Relaxed structures from a DFT study of interstitial C next to interstitial O in SiC (P63mc); 4H polytype, on the C site with 4 Si at 1.88 to 1.90 Å

They can include metastable forms, forms that only their symmetry keeps from distorting, and reference structures, such as a clean host or a free molecule. Many lattices were held, and may come from another functional. Learned potentials proposed many of the starting structures, and made any amorphous part.

A supercell with the defect (81 C, 1 O and 80 Si atoms, charge +2), relaxed in r2SCAN:
162
Lattice="-6.1558 10.6622 0 7.6948 -2.6655 -10.0772 -12.3116 -5.3311 0" pbc="T T T"
Si -6.158 -5.317 -10.058
Si 3.07 0.021 -10.06
Si -7.68 2.65 -10.072
Si 1.534 2.677 -10.073
Si 4.613 2.669 -10.076
Si 4.605 -2.635 -10.026
Si -9.215 -0.008 -10.042
Si -10.762 2.682 -10.032
Si -3.096 5.325 -10.047
Si -0.003 5.341 -10.04
C -1.539 -2.771 -8.323
C -3.085 -5.387 -8.235
C -6.16 -5.329 -8.176
C -7.699 -2.669 -8.187
C -4.637 -2.662 -8.228
C 1.554 -2.663 -8.215
C 4.613 -2.659 -8.156
C -9.225 -0.015 -8.168
C -6.142 -0.016 -8.189
C -3.074 -0.011 -8.24
C 0.001 -0.004 -8.239
C 3.064 0.004 -8.174
C -7.686 2.637 -8.19
C -4.603 2.634 -8.194
C -10.774 2.653 -8.164
C -1.539 2.657 -8.183
C 1.529 2.658 -8.184
C -6.146 5.265 -8.248
C -3.086 5.321 -8.168
C -0.004 5.324 -8.167
Si -1.535 -0.95 -7.921
Si -3.15 -3.627 -7.704
Si 0.069 -3.637 -7.704
Si -4.63 -6.241 -7.559
Si -6.165 -3.555 -7.56
Si -7.685 -0.899 -7.551
Si -4.599 -0.897 -7.571
Si 1.522 -0.89 -7.564
Si -9.23 1.762 -7.55
Si -6.147 1.757 -7.56
Si -3.066 1.755 -7.563
Si -0.008 1.768 -7.561
Si 3.072 1.779 -7.553
Si -7.694 4.41 -7.589
Si -4.609 4.404 -7.566
Si 4.608 -0.881 -7.543
Si -1.542 4.435 -7.545
Si 1.538 4.435 -7.549
Si -3.077 7.103 -7.548
Si -0.005 7.102 -7.541
O -1.531 -1.43 -6.319
C -3.185 -3.689 -5.815
C -6.05 6.968 -5.817
C -7.705 -6.216 -5.655
C -9.235 -3.554 -5.66
C -6.144 -3.55 -5.664
Si -1.538 -3.042 -5.68
C -10.773 -0.888 -5.66
C -7.681 -0.897 -5.66
C -4.568 -0.889 -5.656
C 1.492 -0.883 -5.651
C -12.325 1.766 -5.656
C -9.234 1.766 -5.663
C -6.147 1.762 -5.665
C -3.069 1.769 -5.653
C -0.004 1.783 -5.653
C -10.794 4.406 -5.67
C -7.696 4.417 -5.688
C -4.603 4.405 -5.671
C -1.546 4.44 -5.655
C -3.093 7.114 -5.654
Si -9.259 5.258 -5.067
Si -6.137 5.26 -5.064
Si -9.234 -5.326 -5.032
Si -6.155 -5.334 -5.042
Si -10.76 -2.651 -5.037
Si -7.686 -2.671 -5.043
Si -4.603 -2.67 -5.047
C -1.538 -0.832 -4.976
Si -9.227 -0.006 -5.046
Si -6.151 -0.006 -5.036
Si -10.783 2.642 -5.045
Si -7.694 2.645 -5.05
Si -4.621 2.658 -5.034
Si -1.541 2.678 -5.021
Si -3.084 5.33 -5.036
Si -0.005 5.327 -5.037
Si -4.632 7.996 -5.043
Si -1.544 7.997 -5.037
Si -3.19 0.103 -4.868
Si 0.115 0.113 -4.868
C -1.538 -2.056 -4.231
C -10.767 -2.653 -3.154
C -7.68 -2.672 -3.163
C -12.316 0.005 -3.155
C -9.229 0.001 -3.164
C -13.856 2.67 -3.156
C -10.771 2.671 -3.162
C -7.693 2.677 -3.164
C -12.299 5.336 -3.16
C -3.09 5.345 -3.151
C -9.228 5.36 -3.179
C -6.166 5.37 -3.177
C -9.233 -5.326 -3.147
C -4.583 -2.65 -3.147
C -6.149 0.009 -3.148
C -4.628 2.694 -3.146
C -1.544 2.681 -3.135
C -4.651 8.016 -3.144
C -3.126 0.075 -3.022
C 0.044 0.071 -3.022
C -7.698 8.156 -2.918
Si -9.221 -1.781 -2.554
Si -7.681 -4.451 -2.531
Si -10.724 -4.4 -2.465
Si -12.307 -1.765 -2.519
Si -6.154 -1.774 -2.527
Si -13.856 0.895 -2.527
Si -10.773 0.891 -2.544
Si -7.696 0.895 -2.543
Si -4.661 0.948 -2.458
Si -15.385 3.557 -2.518
Si -12.312 3.557 -2.536
Si -9.231 3.566 -2.542
Si -6.165 3.583 -2.532
Si -3.086 3.574 -2.508
Si -10.768 6.228 -2.519
Si -7.699 6.243 -2.512
Si -4.623 6.234 -2.514
Si -3.166 -1.677 -2.375
Si -1.54 0.94 -2.441
Si -6.07 8.982 -2.376
C -9.227 -1.82 -0.68
C -10.771 0.88 -0.655
C -7.694 0.888 -0.653
C -9.232 3.565 -0.65
C -10.752 -4.451 -0.597
C -12.309 -1.782 -0.628
C -6.153 -1.778 -0.633
C -13.858 0.888 -0.638
C -4.63 0.916 -0.589
C -1.538 0.898 -0.571
C -15.388 3.544 -0.623
C -12.316 3.55 -0.646
C -6.153 3.576 -0.641
C -3.081 3.559 -0.615
C -13.839 6.192 -0.644
C -10.768 6.223 -0.623
C -7.699 6.238 -0.623
C -4.622 6.225 -0.62
C -9.26 8.908 -0.534
C -6.134 8.898 -0.536
Si -9.232 -0.055 -0.112
Si -10.783 2.669 -0.063
Si -7.683 2.679 -0.06
Si -10.768 -2.685 -0.03
Si -7.689 -2.701 -0.049
Si -12.323 0.003 -0.037
Si -6.155 0.007 -0.018
Si -13.847 2.657 -0.006
Si -12.304 5.318 -0.009
Si -9.234 5.335 -0.001
